Relaxed point defects in InGa2As3 (Cc)

Each is one defect in a periodic cell, named by the atoms that it adds and removes. Nearby atoms may have rearranged, and its site needn't be the most stable one. Unless it was free, the lattice is the bulk crystal's, which may come from another functional.

Mn in place of one Ga atom (As24Ga15In8Mn, charge +4), relaxed in r2SCAN+rVV10:
48
Lattice="-5.8799 6.1463 6.6746 -5.8799 -6.1463 6.6746 8.2909 6.1463 6.6838" pbc="T T T"
In -1.184 -1.05 3.404
Ga -1.151 3.105 3.387
As -2.402 1.141 4.089
As 1.16 2.967 4.176
In -2.349 1.099 6.714
Ga 1.24 3.036 6.682
Ga -2.353 5.121 6.687
Ga 4.732 5.144 6.675
As -3.508 -1.372 7.328
As -0.013 4.994 7.384
As 0.14 1.019 7.55
As 3.556 3.183 7.524
As 7.053 5.023 7.456
As -3.634 3.216 7.582
In -3.455 -1.051 10.044
Ga 0.045 1.033 10.026
Ga -3.505 3.123 10.042
Ga 3.564 3.134 9.995
In 0.037 5.059 10.012
Ga -3.493 7.185 10.043
Ga 3.572 7.189 10.042
Ga -7.046 0.985 10.057
As -4.71 1.129 10.71
As 2.375 1.149 10.745
As -1.174 7.253 10.718
As -8.133 -1.03 10.889
As -0.995 -1.009 10.868
As -1.206 2.941 10.87
As -4.575 5.145 10.866
As 2.51 5.146 10.886
As 2.325 9.103 10.892
As -8.308 2.914 10.987
In -4.699 1.036 13.348
Mn -8.185 3.031 13.289
Ga -1.143 3.014 13.341
Ga 2.349 5.101 13.346
Ga -4.691 5.156 13.342
In 2.381 1.08 13.37
In -1.141 7.156 13.36
Ga 2.359 9.187 13.385
As -6.067 3.209 14.125
As -2.376 4.969 14.088
As -2.23 1.017 14.236
As -9.215 1.203 14.168
As 1.144 3.193 14.263
As 1.339 7.145 14.26
Ga -5.838 3.09 16.706
In -2.312 5.09 16.717

Mn in place of one Ga atom (As24Ga15In8Mn, charge +2, atomic moments summing to 2.5 μB), relaxed in r2SCAN+rVV10:
48
Lattice="-5.8799 6.1463 6.6746 -5.8799 -6.1463 6.6746 8.2909 6.1463 6.6838" pbc="T T T"
In -1.188 -1.059 3.375
As -2.393 1.137 4.096
As 1.13 2.947 4.196
In -5.88 -5.077 6.688
In -2.379 1.061 6.709
Ga -5.894 3.028 6.703
Ga 1.193 3.033 6.678
Ga -2.365 5.125 6.686
Ga 4.735 5.14 6.689
As -3.526 -1.204 7.387
As -0.033 5.004 7.398
As 7.065 5.008 7.434
As 0.105 1.017 7.543
As 3.507 3.191 7.511
As -3.595 3.201 7.569
Ga -7.056 -3.032 10.024
In -3.489 -1.076 10.031
Ga -7.043 0.982 10.012
Ga 0.04 1.023 10.005
Ga -3.508 3.133 10.03
Ga 3.538 3.119 9.978
In 0.023 5.081 10.013
Ga -3.49 7.188 10.017
Ga 3.581 7.167 10.04
As -4.722 1.136 10.728
As -1.174 7.283 10.744
As 2.355 1.139 10.755
As -8.138 -1.02 10.905
As -1.031 -1.002 10.893
As -8.338 2.913 10.851
As -1.204 2.939 10.878
As 2.496 5.133 10.884
As -4.589 5.152 10.884
As 2.345 9.091 10.907
Mn -8.142 3.024 13.276
Ga -1.143 3.017 13.337
Ga 2.413 5.094 13.348
In -4.702 1.057 13.368
Ga -4.663 5.163 13.359
In -1.137 7.184 13.356
As -2.341 4.991 14.103
As -2.224 1.018 14.247
As -9.269 1.058 14.206
As -5.915 3.236 14.238
As 1.164 3.194 14.233
As 1.343 7.129 14.227
Ga -5.825 3.113 16.73
In -2.313 5.086 16.715

Mn in place of one Ga atom (As24Ga15In8Mn, atomic moments summing to 3.7 μB), loosely relaxed in r2SCAN+rVV10:
48
Lattice="-5.8799 6.1463 6.6746 -5.8799 -6.1463 6.6746 8.2909 6.1463 6.6838" pbc="T T T"
In -1.186 -1.059 3.337
As -2.391 1.138 4.086
As 1.126 2.949 4.199
In -2.347 1.053 6.697
Ga 1.192 3.026 6.67
Ga -2.354 5.116 6.705
Ga 4.728 5.124 6.677
As -3.555 -1.16 7.36
As -0.019 4.999 7.432
As 7.05 5.024 7.412
As 3.499 3.184 7.526
As 0.128 1.01 7.564
As -3.6 3.189 7.557
Ga -7.066 -3.042 10.01
In -3.532 -1.061 9.984
Ga -7.061 1.026 10.014
Ga 0.044 1.027 10.026
Ga -3.506 3.121 10.023
Ga 3.587 3.103 9.99
Ga -3.495 7.166 10.02
Ga 3.588 7.18 10.001
In 0.079 5.083 10.055
As -4.731 1.134 10.743
As 2.362 1.141 10.774
As -1.169 7.273 10.761
As -8.109 -1.012 10.917
As -1.057 -1.007 10.878
As -8.287 2.942 10.883
As -1.197 2.957 10.9
As -4.587 5.141 10.897
As 2.576 5.137 10.873
As 2.337 9.093 10.906
Mn 2.418 5.13 13.312
In -4.697 1.046 13.353
In 2.368 1.097 13.396
Ga -8.206 3.013 13.351
Ga -1.145 3.02 13.376
Ga -4.68 5.129 13.355
In -1.127 7.195 13.377
Ga 2.362 9.165 13.389
As -2.36 5.006 14.113
As -9.308 1.006 14.236
As -2.229 1.005 14.221
As -5.905 3.193 14.225
As 1.15 3.242 14.241
As 1.336 7.123 14.252
Ga -5.84 3.115 16.696
In -2.297 5.087 16.729

Mn in place of one Ga atom (As24Ga15In8Mn, charge -2, atomic moments summing to 3.8 μB), loosely relaxed in r2SCAN+rVV10:
48
Lattice="-5.8799 6.1463 6.6746 -5.8799 -6.1463 6.6746 8.2909 6.1463 6.6838" pbc="T T T"
In -1.194 -1.104 3.363
As -2.385 1.131 4.096
As 1.125 2.943 4.191
In -5.845 -5.105 6.711
Ga -5.855 -0.998 6.68
In -2.36 1.025 6.724
Ga -5.876 3.035 6.689
Ga 1.156 3.027 6.652
Ga -2.349 5.14 6.706
Ga 4.758 5.128 6.66
As -3.558 -1.176 7.394
As -0.02 5.019 7.413
As 7.058 5 7.424
As 3.468 3.202 7.5
As 0.132 0.989 7.555
As -3.571 3.192 7.551
Ga -7.058 -3.029 10.01
In -3.535 -1.03 9.989
Ga -7.042 1.044 9.986
Ga 0.039 1.011 10.011
Ga -3.53 3.123 10.019
Ga 3.569 3.105 9.958
In 0.037 5.087 10.018
Ga -3.529 7.125 9.993
Ga 3.597 7.169 10.013
As -1.191 7.284 10.743
As 2.348 1.139 10.764
As -4.742 1.153 10.805
As -8.341 2.914 10.83
As -8.113 -0.998 10.903
As -1.051 -1.019 10.885
As -1.212 2.942 10.884
As -4.608 5.124 10.942
As 2.509 5.129 10.886
As 2.347 9.099 10.899
Mn -8.223 3.02 13.283
In -1.13 7.217 13.342
Ga -1.088 3.009 13.352
Ga -4.64 5.067 13.422
In -4.704 1.135 13.45
As -2.295 5.004 14.092
As -9.264 1.029 14.234
As -2.191 1.005 14.227
As -6.012 3.242 14.241
As 1.188 3.203 14.223
As 1.321 7.161 14.216
Ga -5.822 3.11 16.67
In -2.284 5.094 16.703

Mn in place of one Ga atom (As24Ga15In8Mn, charge -4, atomic moments summing to 2.9 μB), loosely relaxed in r2SCAN+rVV10:
48
Lattice="-5.8799 6.1463 6.6746 -5.8799 -6.1463 6.6746 8.2909 6.1463 6.6838" pbc="T T T"
In -1.149 -1.063 3.351
As -2.401 1.099 4.161
As 1.08 2.95 4.169
Ga 1.189 3.032 6.613
Ga -2.387 5.135 6.649
In -5.87 -5.019 6.74
Ga -2.291 -3.033 6.724
Ga -5.884 3 6.719
Ga 4.779 5.115 6.674
In -2.386 0.949 6.807
As -3.728 -1.208 7.387
As -0.076 4.989 7.376
As 7.092 5.021 7.411
As 0.144 1.019 7.549
As -3.592 3.197 7.546
As 3.448 3.229 7.484
Ga -7.091 -3.093 9.987
In -3.472 -1.078 9.975
Ga 0.105 1.028 10.021
Ga -7.072 1.081 10.012
Ga -3.488 3.106 10.007
Ga 3.607 3.176 9.951
In 0.045 5.087 9.989
Ga 3.598 7.119 10.005
Ga -3.503 7.178 10.024
As -4.742 1.12 10.731
As 2.401 1.191 10.788
As -1.185 7.296 10.76
As -8.123 -1.013 10.864
As -0.982 -1.012 10.891
As -1.198 2.936 10.889
As -8.313 2.972 10.93
As -4.559 5.129 10.915
As 2.479 5.132 10.872
As 2.37 9.056 10.932
In -4.699 1.039 13.335
Mn 2.273 5.111 13.315
Ga -1.141 2.985 13.367
Ga -4.626 5.135 13.374
In -1.105 7.248 13.404
As -2.326 5.006 14.104
As -9.262 1.046 14.24
As -2.249 0.98 14.206
As -5.866 3.205 14.244
As 1.095 3.194 14.255
As 1.338 7.155 14.279
Ga -5.771 3.11 16.701
In -2.323 5.089 16.729

Mn in place of one Ga atom (As24Ga15In8Mn, charge -3, atomic moments summing to 3.4 μB), relaxed in r2SCAN+rVV10:
48
Lattice="-5.8799 6.1463 6.6746 -5.8799 -6.1463 6.6746 8.2909 6.1463 6.6838" pbc="T T T"
In -1.19 -1.057 3.351
As -2.42 1.123 4.163
As 1.1 2.933 4.175
Ga 1.185 3.015 6.617
In -5.88 -5.007 6.721
Ga -2.302 -3.028 6.727
Ga -5.877 3.013 6.72
Ga -2.397 5.118 6.661
Ga 4.782 5.126 6.695
In -2.377 0.926 6.8
As -3.745 -1.211 7.388
As -0.077 4.977 7.382
As 7.108 5.04 7.415
As 3.457 3.226 7.477
As 0.154 1.009 7.56
As -3.577 3.172 7.556
Ga 3.603 3.167 9.94
Ga -7.094 -3.073 9.996
In -3.467 -1.096 9.959
Ga 0.076 1.028 10.026
Ga -7.058 1.06 10.019
Ga -3.483 3.111 10.012
In 0.079 5.065 9.995
Ga 3.587 7.13 9.998
Ga -3.484 7.164 10.007
As -4.712 1.116 10.736
As -1.161 7.275 10.75
As 2.382 1.192 10.772
As -8.137 -1.009 10.883
As -1.008 -1.009 10.906
As -1.201 2.941 10.9
As -8.312 2.96 10.932
As -4.584 5.133 10.899
As 2.521 5.134 10.876
As 2.371 9.071 10.927
In -4.717 1.036 13.343
Mn 2.284 5.156 13.323
Ga -1.119 2.973 13.377
Ga -4.615 5.129 13.365
In -1.124 7.239 13.375
As -2.314 5.003 14.101
As -9.276 1.043 14.225
As -2.262 0.987 14.211
As -5.868 3.21 14.242
As 1.13 3.227 14.259
As 1.306 7.183 14.275
Ga -5.782 3.107 16.703
In -2.323 5.098 16.719

Mn in place of one Ga atom (As24Ga15In8Mn, charge -1, atomic moments summing to 4.4 μB), relaxed in r2SCAN+rVV10:
48
Lattice="-5.8799 6.1463 6.6746 -5.8799 -6.1463 6.6746 8.2909 6.1463 6.6838" pbc="T T T"
In -1.19 -1.088 3.337
As -2.388 1.127 4.093
As 1.125 2.945 4.2
In -5.862 -5.09 6.691
Ga -5.862 -1.02 6.671
In -2.379 1.027 6.714
Ga -5.876 3.031 6.695
Ga 1.167 3.031 6.659
Ga -2.368 5.132 6.699
Ga 4.746 5.127 6.662
As -3.569 -1.179 7.409
As -0.032 5.016 7.415
As 7.062 5.014 7.409
As 3.477 3.202 7.507
As 0.117 1.005 7.557
As -3.578 3.188 7.565
Ga -7.062 -3.033 10.014
In -3.53 -1.046 9.999
Ga -7.056 1.029 9.977
Ga 0.039 1.02 10.013
Ga -3.525 3.119 10.029
Ga 3.578 3.112 9.963
In 0.032 5.091 10.02
Ga -3.526 7.14 10.004
Ga 3.591 7.163 10.025
As -1.194 7.289 10.744
As -4.746 1.142 10.773
As 2.353 1.147 10.758
As -8.322 2.923 10.821
As -8.124 -1.004 10.903
As -1.052 -1.01 10.884
As -1.212 2.949 10.889
As -4.603 5.131 10.927
As 2.503 5.125 10.888
As 2.353 9.093 10.913
Mn -8.158 3.009 13.298
In -1.128 7.219 13.344
In -4.683 1.086 13.389
Ga -1.13 3.024 13.355
Ga -4.637 5.116 13.39
As -2.317 5.023 14.102
As -9.298 1.012 14.245
As -2.203 1.001 14.24
As 1.166 3.196 14.227
As 1.334 7.145 14.213
As -5.88 3.225 14.263
Ga -5.816 3.118 16.698
In -2.299 5.093 16.711

Mn in place of one Ga atom (As24Ga15In8Mn, charge +1, atomic moments summing to 3.1 μB), loosely relaxed in r2SCAN+rVV10:
48
Lattice="-5.8799 6.1463 6.6746 -5.8799 -6.1463 6.6746 8.2909 6.1463 6.6838" pbc="T T T"
In -1.2 -1.064 3.374
As -2.397 1.141 4.089
As 1.144 2.951 4.182
In -5.851 -5.083 6.69
Ga -5.861 -1.043 6.665
In -2.363 1.093 6.707
Ga 1.207 3.036 6.659
Ga -2.358 5.089 6.684
Ga 4.727 5.146 6.69
As -3.49 -1.172 7.352
As -0.02 4.998 7.407
As 7.058 5.028 7.435
As 3.517 3.187 7.517
As 0.124 1.034 7.558
As -3.612 3.201 7.566
Ga -7.048 -3.042 10.009
In -3.495 -1.059 9.995
Ga -7.062 0.99 10.022
Ga 0.038 1.029 10.018
Ga -3.529 3.122 10.025
Ga 3.54 3.116 9.985
In 0.03 5.074 10.015
Ga -3.495 7.171 9.999
Ga 3.574 7.171 10.034
As -4.734 1.131 10.743
As -1.177 7.273 10.747
As 2.359 1.134 10.76
As -8.128 -1.037 10.9
As -1.036 -1 10.892
As -8.334 2.922 10.871
As -1.214 2.947 10.882
As -4.593 5.147 10.894
As 2.501 5.135 10.891
As 2.337 9.094 10.912
Mn -8.158 3.023 13.298
Ga -1.143 3.019 13.343
In -4.718 1.066 13.361
Ga -4.682 5.16 13.36
In -1.141 7.175 13.36
Ga 2.372 9.177 13.385
As -2.354 4.99 14.106
As -9.221 1.025 14.188
As -2.231 1.022 14.247
As 1.178 3.189 14.227
As 1.337 7.128 14.238
As -5.93 3.234 14.25
Ga -5.837 3.115 16.733
In -2.306 5.082 16.715
